Relaxed structures from a DFT study of a regular In-O bond near the interface of amorphous Al2O3 on amorphous In3GaZn2O8

They can include metastable forms and reference structures, such as a clean host or a free molecule. Learned potentials proposed many of the starting structures, and made any amorphous part.

A reaction's end (Al52FGa10HIn30O158Zn20), relaxed in r2SCAN:
272
Lattice="11 0 0 0 11 0 0 0 26.1985" pbc="T T T"
O 0.338 10.072 0.224
O 7.545 9.475 0.254
In 8.231 3.525 0.422
O 5.54 7.166 0.624
In 2.55 3.753 0.653
Zn 6.949 0.243 0.815
Zn 3.591 0.349 0.779
O 9.229 5.186 1.022
Ga 5.726 5.275 1.056
In 3.467 7.459 1.116
In 9.397 9.104 1.103
O 5.968 3.192 1.16
O 1.317 7.735 1.171
O 3.849 5.226 1.419
In 0.096 6.029 1.455
O 9.178 2.247 1.726
Zn 0.046 2.439 1.658
O 3.263 9.683 1.737
O 3.275 2.053 1.903
Zn 1.329 9.712 1.987
O 1.035 3.997 2.306
O 5.851 0.107 2.422
O 9.463 7.49 2.428
O 0.862 0.796 2.587
O 8.853 10.529 2.578
Zn 8.46 5.744 2.729
In 5.314 2.111 2.799
O 6.53 5.638 2.754
O 3.958 7.264 3.176
Zn 4.112 5.191 3.423
Ga 10.323 0.091 3.529
Ga 2.331 1.58 3.477
Zn 8.867 2.74 3.549
In 4.296 9.5 3.55
O 0.583 6.533 3.641
O 0.23 9.436 3.66
O 7.154 1.973 3.939
O 9.441 4.517 4.034
O 3.606 0.454 4.242
O 4.701 3.529 4.193
Ga 10.189 7.73 4.164
O 6.143 8.944 4.229
In 7.261 10.714 4.153
Zn 2.332 7.152 4.313
In 0.64 4.482 4.37
O 10.038 1.51 4.614
In 6.394 6.899 4.562
O 2.664 5.317 4.842
O 1.761 2.611 4.897
O 8.513 7.142 5.002
O 2.965 8.795 5.166
Zn 1.156 9.441 5.42
In 6.301 2.904 5.616
O 8.825 10.172 5.574
O 6.823 5.01 5.687
Zn 4.296 0.55 6.04
O 6.322 0.512 5.99
O 10.815 8.069 5.961
In 8.942 5.019 6.068
In 3.114 3.925 6.221
O 5.161 6.958 6.282
O 0.096 4.898 6.372
In 9.139 1.053 6.47
Zn 1.156 1.604 6.503
O 4.505 2.423 6.623
O 8.113 2.962 6.747
O 1.165 10.689 6.845
In 8.841 8.426 6.86
In 3.922 8.337 7.075
Zn 5.841 5.492 7.327
Zn 0.313 6.566 7.358
O 10.597 1.993 7.507
O 4.264 10.364 7.631
O 2.105 2.845 7.747
O 9.222 6.433 7.653
O 1.891 7.894 7.722
O 7.126 8.776 8.02
In 6.401 10.784 8.006
O 4.125 4.76 8.104
Ga 0.924 9.489 8.195
O 8.336 0.559 8.376
In 3.987 2.571 8.7
In 7.775 2.75 8.847
O 10.162 9.171 8.768
O 5.917 1.733 8.93
O 6.773 4.787 8.931
In 0.354 3.037 9.073
Zn 8.564 5.587 9.256
O 4.35 8.044 9.262
Zn 2.382 7.409 9.613
O 9.421 3.854 9.699
O 0.509 6.657 9.696
O 1.778 9.657 9.84
In 3.89 10.133 9.874
O 3.185 1.133 10.03
In 6.548 8.211 9.971
In 4.822 5.205 10.064
In 9.284 10.99 10.128
O 5.999 10.258 10.203
Ga 10.209 7.904 10.276
O 10.796 1.365 10.378
O 1.802 3.736 10.415
O 8.453 7.209 10.377
Zn 1.397 0.39 10.668
O 4.582 3.272 10.756
Zn 5.964 1.611 10.921
O 7.949 1.613 10.86
O 3.083 6.303 11.113
O 5.962 6.503 11.178
Ga 2.954 2.637 11.473
O 9.917 9.438 11.46
In 1.184 5.413 11.6
In 9.238 2.912 11.801
F 10.603 6.921 11.984
O 3.682 9.561 12.015
Zn 7.939 6.367 12.125
O 2.015 1.25 12.315
In 4.445 7.522 12.271
O 10.852 3.991 12.38
O 7.966 4.502 12.541
O 6.226 8.628 12.622
O 5.251 1.26 12.672
Zn 5.493 10.383 12.754
O 2.884 3.841 13.006
Ga 9.936 8.816 13.229
O 9.958 1.411 13.296
Ga 0.75 1.368 13.598
H 2.203 3.462 13.613
O 8.612 7.538 13.55
In 2.459 9.487 13.683
O 0.651 8.421 13.835
O 1.004 5.621 14.005
O 3.439 7.531 14.029
O 5.69 3.933 14.138
Al 10.943 4.255 14.097
Ga 5.856 2.08 14.18
Al 7.541 4.221 14.236
Zn 3.958 4.657 14.352
O 7.663 2.421 14.469
O 0.985 2.905 14.633
In 7.105 8.565 14.557
O 1.319 10.975 14.623
O 9.399 9.886 14.745
O 6.315 10.501 14.657
O 9.431 4.529 14.941
Al 0.783 7.053 14.937
In 9.075 1.034 15.187
O 7.26 5.684 15.34
O 3.071 9.408 15.741
O 10.223 7.227 15.828
O 5.213 1.608 15.91
O 4.068 5.792 15.929
Al 8.955 5.978 15.907
Al 3.651 7.66 15.879
O 5.631 7.712 15.947
O 1.933 6.89 16.232
Al 9.785 8.946 16.24
Al 6.104 0.093 16.282
O 2.999 3.545 16.261
Al 1.816 10.538 16.31
Al 1.223 2.658 16.425
Al 5.792 5.885 16.407
O 10.383 2.095 16.582
O 8.099 8.48 16.609
Al 2.363 5.197 16.701
O 7.793 0.399 16.787
O 2.031 1.176 16.902
O 0.267 9.729 16.946
Al 4.522 2.895 16.958
O 0.644 4.306 17.014
O 5.735 4.196 17.216
Al 9.78 3.572 17.386
O 5.482 9.872 17.395
O 8.884 5.149 17.479
Al 6.562 8.315 17.483
O 8.042 2.877 17.821
O 3.845 7.769 17.872
O 6.632 6.437 17.961
Al 7.273 4.454 18.1
O 2.572 10.28 18.218
Al 7.9 1.227 18.346
Al 4.074 9.426 18.352
O 4.195 2.059 18.457
O 2.535 5.312 18.456
Al 2.525 1.167 18.73
Al 0.805 9.638 18.69
O 1.421 2.599 18.873
Al 2.694 6.978 18.955
Al 1.1 4.386 19.107
O 6.452 0.629 19.174
O 10.18 3.504 19.18
O 1.313 8.017 19.165
O 6.819 8.583 19.245
O 10.139 9.112 19.309
O 9.318 0.899 19.363
O 0.019 5.768 19.442
O 0.771 0.228 19.584
Al 10.873 1.874 19.573
Al 7.198 6.843 19.686
O 7.49 4.761 19.857
Al 10.647 7.456 19.918
Al 5.061 1.581 19.975
Al 9.417 5.055 19.966
O 8.907 6.828 20.042
O 4.509 9.393 20.144
Al 6.358 10.028 20.298
Al 9.458 10.378 20.283
O 3.337 0.914 20.407
O 3.405 6.809 20.559
O 1.802 4.353 20.93
O 5.91 6.425 20.86
O 5.898 2.869 20.972
O 7.946 10.253 21.085
O 0.402 1.927 21.312
Al 6.116 4.671 21.318
Al 4.802 7.799 21.302
O 5.544 0.401 21.396
Al 0.925 0.212 21.491
Al 3.771 10.518 21.492
O 9.823 4.65 21.643
O 0.136 7.443 21.632
O 2.055 9.851 21.561
Al 2.92 5.532 21.665
O 10.382 10.428 21.764
O 6.145 8.816 21.969
Al 1.341 3.124 22.111
O 4.339 4.601 22.21
Al 6.484 1.709 22.313
Al 1.675 8.18 22.408
Al 0.092 5.776 22.544
O 3.601 8.294 22.594
O 8.147 2.308 22.701
Al 7.526 9.601 22.67
O 7.158 4.877 22.829
O 1.867 6.331 22.835
O 2.737 2.432 23.011
Al 8.794 4.111 22.987
O 3.953 10.934 23.306
O 0.615 4.07 23.362
O 0.989 0.434 23.452
Al 4.116 3.423 23.52
O 8.943 8.915 23.49
Al 10.416 10.015 23.459
O 6.998 0.102 23.58
O 5.561 2.41 23.694
O 9.784 5.903 23.778
Al 2.623 0.88 23.894
O 0.711 8.82 23.876
O 4.963 6.438 24.086
Al 6.512 5.767 24.243
Al 4.103 7.909 24.224
Al 8.518 1.52 24.276
Al 9.206 7.392 24.436
Al 5.381 10.807 24.362
O 9.804 0.336 24.593
O 9.311 3.37 24.615
O 5.348 9.101 24.825
O 7.511 7.118 24.854
Al 0.037 3.862 24.993
O 3.976 3.401 25.302
Al 0.504 0.617 25.389
O 2.779 8.05 25.359
O 2.322 0.637 25.57
Al 5.654 2.594 25.601
O 6.558 4.606 25.581
Al 0.984 8.413 25.641
O 7.433 1.791 25.667
O 5.158 0.772 25.837
O 10.226 7.779 25.814
Al 6.511 8.218 25.84
O 0.427 2.343 25.888
O 0.991 4.966 25.99

A reaction's end (Al52FGa10HIn30O158Zn20), relaxed in r2SCAN:
272
Lattice="11 0 0 0 11 0 0 0 26.1985" pbc="T T T"
O 7.541 9.46 0.245
O 0.346 10.065 0.194
In 8.264 3.499 0.373
In 2.562 3.743 0.631
O 5.558 7.151 0.632
Zn 6.927 0.224 0.799
Zn 3.598 0.333 0.762
O 9.23 5.171 1.002
Ga 5.745 5.258 1.045
O 5.981 3.182 1.148
In 3.478 7.445 1.09
O 1.326 7.724 1.145
In 9.399 9.097 1.086
O 3.866 5.209 1.415
In 0.097 6.02 1.404
Zn 0.063 2.402 1.603
O 9.193 2.224 1.699
O 3.289 9.669 1.733
O 3.315 2.027 1.906
Zn 1.351 9.706 1.938
O 1.048 3.966 2.249
O 5.873 0.1 2.434
O 9.46 7.474 2.413
O 0.884 0.779 2.558
O 8.878 10.503 2.582
Zn 8.469 5.707 2.71
In 5.354 2.111 2.795
O 6.533 5.622 2.763
O 3.949 7.263 3.155
Zn 4.164 5.184 3.414
Ga 10.354 0.079 3.511
Ga 2.371 1.517 3.457
Zn 8.896 2.714 3.523
O 0.602 6.5 3.605
O 0.27 9.423 3.621
In 4.311 9.442 3.562
O 7.184 1.96 3.938
O 9.464 4.493 4.004
Ga 10.223 7.716 4.12
O 4.737 3.516 4.212
O 6.183 8.918 4.208
In 7.3 10.689 4.152
O 3.586 0.36 4.28
In 0.681 4.425 4.296
Zn 2.344 7.11 4.299
O 10.052 1.485 4.607
In 6.457 6.887 4.584
O 2.692 5.276 4.818
O 1.804 2.567 4.859
O 8.578 7.12 5.026
O 2.998 8.696 5.243
Zn 1.227 9.466 5.344
In 6.358 2.876 5.63
O 8.877 10.137 5.588
O 6.887 4.988 5.681
O 10.898 8.076 5.895
Zn 4.372 0.493 6.046
O 6.418 0.491 6.006
In 9.001 4.98 6.053
In 3.188 3.857 6.166
O 0.152 4.82 6.288
O 5.213 6.945 6.293
In 9.163 1.021 6.48
Zn 1.215 1.558 6.469
O 4.569 2.363 6.622
O 8.172 2.953 6.763
O 1.223 10.636 6.822
In 8.932 8.391 6.871
Zn 0.45 6.54 7.046
In 3.928 8.253 7.161
Zn 5.896 5.468 7.313
O 10.656 1.946 7.468
O 4.357 10.315 7.621
O 2.166 2.798 7.704
O 9.421 6.399 7.651
O 1.822 7.709 7.9
O 7.237 8.748 8.036
In 6.49 10.761 8.029
O 4.203 4.707 8.068
Ga 0.971 9.448 8.171
O 8.405 0.585 8.434
In 4.021 2.543 8.71
O 10.245 9.084 8.769
O 5.972 1.716 8.944
In 7.815 2.787 8.867
O 6.868 4.811 8.914
In 0.421 2.925 9.056
Zn 8.678 5.574 9.231
O 4.441 8.062 9.261
O 9.542 3.861 9.727
O 1.923 9.673 9.733
Zn 2.307 7.644 9.881
In 4.018 10.18 9.863
In 4.866 5.235 10.024
In 6.608 8.186 9.969
O 3.252 1.13 10.08
O 6.139 10.235 10.225
In 9.216 0.176 10.29
Ga 10.109 8.084 10.346
O 10.894 1.34 10.421
O 1.835 3.662 10.366
O 8.526 7.12 10.405
O 4.649 3.297 10.723
Zn 1.488 0.329 10.809
O 7.985 1.823 10.915
Zn 6.001 1.759 10.959
O 3.21 6.331 11.002
O 0.574 7.148 10.969
O 6.014 6.501 11.185
O 9.411 9.466 11.468
Ga 3.043 2.685 11.566
In 1.502 5.246 11.68
In 9.351 3.096 11.871
O 3.785 9.558 11.97
Zn 7.881 6.402 12.174
F 0.781 9.989 12.237
In 4.468 7.497 12.309
O 2.169 1.295 12.43
O 10.853 4.365 12.581
O 7.957 4.542 12.604
O 5.312 1.26 12.676
O 6.24 8.569 12.672
Zn 5.569 10.373 12.724
O 2.87 4.09 12.806
H 0.699 7.635 12.772
Ga 9.851 9.043 13.23
O 10.003 1.481 13.256
O 8.69 7.588 13.522
Ga 0.815 1.349 13.627
In 2.47 9.603 13.587
O 0.483 8.011 13.663
O 3.266 7.608 13.959
Ga 5.872 2.061 14.211
O 5.647 3.907 14.213
Al 0.036 4.225 14.317
Al 7.497 4.223 14.278
Zn 3.79 4.448 14.364
O 7.678 2.435 14.497
In 7.104 8.522 14.575
O 6.368 10.494 14.638
O 1.221 10.877 14.653
O 0.875 2.77 14.78
O 1.213 5.427 14.782
O 9.472 9.941 14.801
O 9.446 4.521 15.049
In 9.132 1.109 15.205
Al 0.743 7.043 15.179
O 7.243 5.702 15.352
O 3.134 9.481 15.675
O 3.974 5.823 15.819
Al 3.629 7.715 15.832
O 5.214 1.587 15.926
O 10.164 7.267 15.938
O 5.585 7.701 15.895
Al 8.923 5.965 15.979
Al 6.129 0.08 16.266
O 2.954 3.541 16.253
Al 9.723 8.995 16.335
Al 1.83 10.51 16.309
Al 5.695 5.866 16.362
O 1.94 7.138 16.412
Al 2.242 5.244 16.517
Al 1.188 2.615 16.554
O 8.029 8.509 16.605
O 10.334 2.026 16.733
O 7.817 0.394 16.777
O 2.058 1.137 16.897
Al 4.471 2.885 16.947
O 0.267 9.712 16.955
O 0.539 4.269 17.096
O 5.666 4.207 17.198
Al 9.73 3.568 17.419
O 5.481 9.876 17.376
Al 6.481 8.288 17.478
O 8.836 5.157 17.55
O 7.971 2.885 17.821
O 6.576 6.43 17.935
O 3.93 7.779 17.872
Al 7.2 4.462 18.098
O 2.567 10.242 18.213
Al 7.888 1.225 18.336
O 2.487 5.32 18.319
Al 4.087 9.433 18.353
O 4.172 2.051 18.454
Al 2.511 1.138 18.724
Al 0.808 9.615 18.69
O 1.385 2.573 18.793
Al 2.686 6.97 18.844
Al 1.087 4.392 19.021
O 6.44 0.618 19.168
O 10.119 3.478 19.211
O 1.306 8.002 19.177
O 6.786 8.57 19.235
O 10.119 9.097 19.276
O 9.293 0.879 19.366
O 0.001 5.751 19.445
Al 10.844 1.86 19.543
O 0.765 0.213 19.564
Al 7.173 6.833 19.669
O 7.437 4.768 19.854
Al 9.389 5.044 19.945
Al 10.633 7.439 19.904
Al 5.046 1.576 19.959
O 8.884 6.821 20.017
O 4.502 9.405 20.141
Al 6.349 10.023 20.291
Al 9.445 10.356 20.268
O 3.321 0.908 20.403
O 3.403 6.792 20.473
O 1.832 4.313 20.847
O 5.901 6.432 20.865
O 5.875 2.869 20.955
O 7.938 10.222 21.078
O 0.411 1.915 21.278
Al 6.097 4.675 21.301
Al 4.777 7.794 21.255
O 5.537 0.403 21.392
Al 0.922 0.203 21.472
Al 3.764 10.514 21.483
O 9.781 4.66 21.636
Al 2.912 5.521 21.581
O 0.093 7.45 21.624
O 2.052 9.839 21.551
O 10.38 10.414 21.744
O 6.114 8.816 21.967
Al 1.363 3.117 22.056
O 4.329 4.61 22.187
Al 6.46 1.719 22.283
Al 1.661 8.159 22.37
Al 0.07 5.768 22.515
O 3.587 8.248 22.566
O 8.131 2.272 22.673
Al 7.515 9.569 22.658
O 7.146 4.852 22.818
O 1.853 6.307 22.755
O 2.747 2.427 22.987
Al 8.768 4.054 22.953
O 0.622 4.056 23.305
O 3.95 10.914 23.299
O 0.995 0.427 23.437
Al 10.408 9.981 23.432
Al 4.113 3.433 23.501
O 8.936 8.888 23.474
O 7.01 0.077 23.585
O 5.557 2.409 23.679
O 9.827 5.892 23.802
Al 2.629 0.881 23.878
O 0.71 8.8 23.855
O 4.96 6.408 24.117
Al 8.475 1.442 24.238
Al 6.516 5.746 24.233
Al 4.103 7.883 24.195
Al 5.381 10.782 24.348
Al 9.213 7.372 24.429
O 9.798 0.303 24.563
O 9.308 3.355 24.577
O 7.516 7.098 24.843
O 5.348 9.077 24.81
Al 0.037 3.864 24.935
Al 0.504 0.609 25.343
O 3.982 3.392 25.289
O 2.784 8.038 25.337
O 2.327 0.642 25.558
O 7.432 1.771 25.649
Al 5.661 2.587 25.585
O 6.571 4.584 25.57
Al 0.99 8.404 25.616
O 5.163 0.755 25.822
O 0.42 2.336 25.837
O 10.228 7.772 25.81
Al 6.513 8.197 25.826
O 1 4.951 25.951

A reaction's end (Al52FGa10HIn30O158Zn20), relaxed in r2SCAN:
272
Lattice="11 0 0 0 11 0 0 0 26.1985" pbc="T T T"
O 0.38 10.116 0.201
In 8.292 3.5 0.324
O 7.555 9.444 0.255
In 2.538 3.753 0.594
O 5.576 7.107 0.583
Zn 6.935 0.205 0.837
Zn 3.573 0.376 0.774
Ga 5.74 5.22 1.041
O 9.279 5.178 0.958
O 5.963 3.171 1.15
In 3.512 7.453 1.104
In 9.421 9.147 1.112
O 1.368 7.764 1.182
O 3.858 5.209 1.402
In 0.13 6.057 1.434
Zn 0.043 2.497 1.597
O 9.178 2.269 1.712
O 3.291 9.699 1.722
O 3.289 2.079 1.893
Zn 1.354 9.749 1.959
O 1.045 4.028 2.283
O 5.854 0.122 2.444
O 9.457 7.5 2.412
O 0.861 0.841 2.55
O 8.855 10.572 2.561
O 6.557 5.621 2.727
Zn 8.48 5.732 2.651
In 5.314 2.13 2.811
O 4.008 7.269 3.16
Ga 2.332 1.598 3.449
Zn 4.1 5.187 3.391
Ga 10.332 0.149 3.5
Zn 8.864 2.788 3.522
In 4.32 9.518 3.539
O 0.594 6.561 3.63
O 0.232 9.481 3.613
O 7.161 2.012 3.928
O 9.457 4.559 4.002
Ga 10.193 7.76 4.126
In 7.278 10.744 4.149
O 3.603 0.464 4.223
O 4.699 3.551 4.22
O 6.175 8.963 4.203
In 0.653 4.49 4.343
Zn 2.355 7.165 4.271
In 6.399 6.912 4.509
O 10.049 1.563 4.599
O 2.664 5.335 4.821
O 1.778 2.629 4.87
O 8.52 7.181 4.999
O 2.99 8.778 5.158
Zn 1.194 9.482 5.346
O 8.861 10.217 5.546
In 6.335 2.9 5.639
O 6.843 5.021 5.641
O 10.833 8.143 5.904
Zn 4.309 0.545 6.018
O 6.375 0.555 5.981
In 8.947 5.083 6.033
In 3.212 3.918 6.148
O 0.086 4.901 6.347
O 5.215 7.014 6.27
In 9.157 1.098 6.454
Zn 1.216 1.617 6.482
O 4.533 2.389 6.631
O 8.185 3.019 6.736
In 8.836 8.479 6.814
O 1.331 10.7 6.781
In 3.929 8.341 7.092
Zn 0.364 6.639 7.152
Zn 5.899 5.536 7.28
O 10.685 1.78 7.605
O 9.314 6.525 7.621
O 4.322 10.362 7.57
O 2.114 2.932 7.679
O 1.844 7.903 7.78
O 4.231 4.737 8.02
In 6.411 10.842 8.01
O 7.204 8.848 8.063
Ga 0.979 9.602 8.179
O 8.332 0.642 8.358
In 3.964 2.61 8.72
In 7.786 2.823 8.837
O 10.195 9.339 8.768
O 5.938 1.824 8.941
O 6.886 4.87 8.881
In 0.396 3.086 8.995
Zn 8.677 5.699 9.236
O 4.42 8.171 9.261
O 9.489 3.926 9.613
Zn 2.318 7.592 9.71
O 1.776 9.74 9.843
O 3.209 1.089 9.877
In 3.928 10.175 9.862
In 4.956 5.199 9.98
O 0.397 6.763 9.967
In 6.609 8.314 10.02
In 9.369 0.125 10.07
Ga 10.208 8.121 10.238
O 6.046 10.369 10.202
O 1.811 3.804 10.329
O 8.542 7.291 10.418
O 10.847 1.489 10.489
Zn 1.529 0.591 10.686
O 4.569 3.316 10.784
O 3.285 6.272 10.787
Zn 6.01 1.555 10.917
O 8.031 1.704 10.855
O 6.069 6.52 11.121
In 1.331 5.525 11.475
O 9.981 9.514 11.529
Ga 2.945 3.061 11.663
In 9.359 3.067 11.688
F 1.615 7.721 12
Zn 7.89 6.377 12.1
In 4.432 7.523 12.097
O 3.681 9.573 12.054
O 2.148 1.535 12.315
O 10.836 4.343 12.371
O 7.968 4.517 12.526
O 6.212 8.636 12.545
O 5.29 1.27 12.665
Zn 5.381 10.38 12.847
O 2.72 4.483 12.885
Ga 9.88 8.93 13.302
O 10.147 1.989 13.501
O 8.636 7.564 13.501
In 2.289 9.133 13.546
Ga 0.979 1.457 13.688
H 1.683 5.142 13.941
O 3.606 7.213 13.977
Al 10.82 3.931 14.099
O 5.639 3.997 14.107
Zn 4.065 5.096 14.074
O 0.433 8.286 14.11
Ga 5.771 2.142 14.17
Al 7.519 4.208 14.21
O 0.849 5.433 14.415
O 1.303 10.838 14.427
O 7.587 2.416 14.476
In 7.008 8.458 14.515
O 6.231 10.383 14.659
O 1.089 2.892 14.807
O 9.384 10.014 14.759
O 9.367 4.441 14.975
In 9.073 1.145 15.217
Al 0.617 6.969 15.232
O 7.233 5.653 15.356
O 2.984 9.232 15.586
O 5.188 1.575 15.882
Al 3.66 7.557 15.885
O 4.052 5.691 16.007
Al 8.899 5.841 15.986
O 10.069 7.163 16.037
O 5.596 7.632 15.953
Al 9.697 8.966 16.235
Al 1.776 10.424 16.152
Al 6.08 0.051 16.25
O 1.947 6.825 16.313
O 2.955 3.443 16.49
Al 5.774 5.797 16.455
O 8 8.566 16.549
Al 1.255 2.603 16.586
O 10.374 2.036 16.684
O 7.756 0.396 16.765
O 2 1.017 16.835
Al 2.401 5.109 16.752
O 0.25 9.653 16.894
Al 4.512 2.819 16.988
O 0.593 4.27 17.151
O 5.739 4.112 17.27
O 5.447 9.839 17.38
Al 9.788 3.511 17.484
Al 6.521 8.284 17.469
O 8.849 5.053 17.556
O 8.044 2.79 17.901
O 3.87 7.718 17.884
O 6.636 6.396 17.967
Al 7.261 4.343 18.164
O 2.575 10.164 18.195
Al 7.891 1.131 18.362
O 4.199 1.891 18.441
Al 4.089 9.367 18.386
O 2.535 5.266 18.506
Al 0.806 9.558 18.637
Al 2.512 1.021 18.687
O 1.408 2.491 18.777
Al 2.7 6.934 18.953
Al 1.084 4.324 19.096
O 6.463 0.53 19.22
O 1.298 7.944 19.153
O 6.823 8.545 19.231
O 10.179 3.429 19.276
O 10.136 9.044 19.288
O 9.323 0.803 19.363
O 0.006 5.696 19.513
O 0.787 0.144 19.55
Al 10.877 1.782 19.551
Al 7.197 6.812 19.676
O 7.485 4.684 19.904
Al 10.649 7.396 19.93
Al 5.034 1.468 19.97
Al 9.406 5.004 20.033
O 8.895 6.778 20.063
O 4.53 9.324 20.167
Al 6.376 9.953 20.329
Al 9.466 10.293 20.291
O 3.322 0.802 20.412
O 3.417 6.772 20.557
O 5.915 6.369 20.845
O 5.864 2.796 20.938
O 1.832 4.256 20.891
O 7.966 10.176 21.117
O 0.437 1.854 21.28
Al 6.097 4.616 21.296
Al 4.816 7.731 21.311
O 5.537 0.319 21.433
Al 0.953 0.143 21.454
Al 3.766 10.411 21.527
Al 2.93 5.457 21.615
O 0.138 7.391 21.648
O 2.051 9.769 21.561
O 9.76 4.647 21.741
O 10.41 10.368 21.756
O 6.179 8.732 21.974
Al 1.372 3.05 22.092
O 4.351 4.543 22.182
Al 6.427 1.665 22.265
Al 1.692 8.116 22.408
Al 0.14 5.73 22.569
O 3.634 8.282 22.591
O 8.117 2.137 22.674
Al 7.566 9.486 22.689
O 7.145 4.765 22.81
O 1.923 6.284 22.795
Al 8.701 3.862 22.911
O 2.774 2.364 22.976
O 0.681 4.031 23.32
O 3.945 10.866 23.344
O 0.994 0.386 23.455
Al 4.128 3.374 23.501
O 9.005 8.849 23.501
Al 10.477 9.977 23.46
O 7.033 10.981 23.64
O 5.568 2.342 23.68
Al 2.625 0.847 23.897
O 0.753 8.77 23.883
O 10.114 5.917 24
O 5.023 6.405 24.026
Al 8.37 1.248 24.24
Al 6.558 5.709 24.221
Al 4.14 7.859 24.213
Al 5.38 10.742 24.386
Al 9.308 7.356 24.491
O 9.8 0.282 24.581
O 9.272 3.441 24.552
O 7.586 7.05 24.831
O 5.389 9.037 24.82
Al 10.963 4.071 24.917
O 4 3.386 25.276
Al 0.48 0.697 25.374
O 2.823 8.028 25.353
O 2.305 0.749 25.582
Al 5.661 2.565 25.602
O 6.572 4.551 25.558
O 7.431 1.738 25.661
Al 1.028 8.428 25.653
O 5.158 0.735 25.839
O 0.359 2.444 25.825
Al 6.568 8.157 25.819
O 10.263 7.827 25.883
O 1.046 5.025 25.969
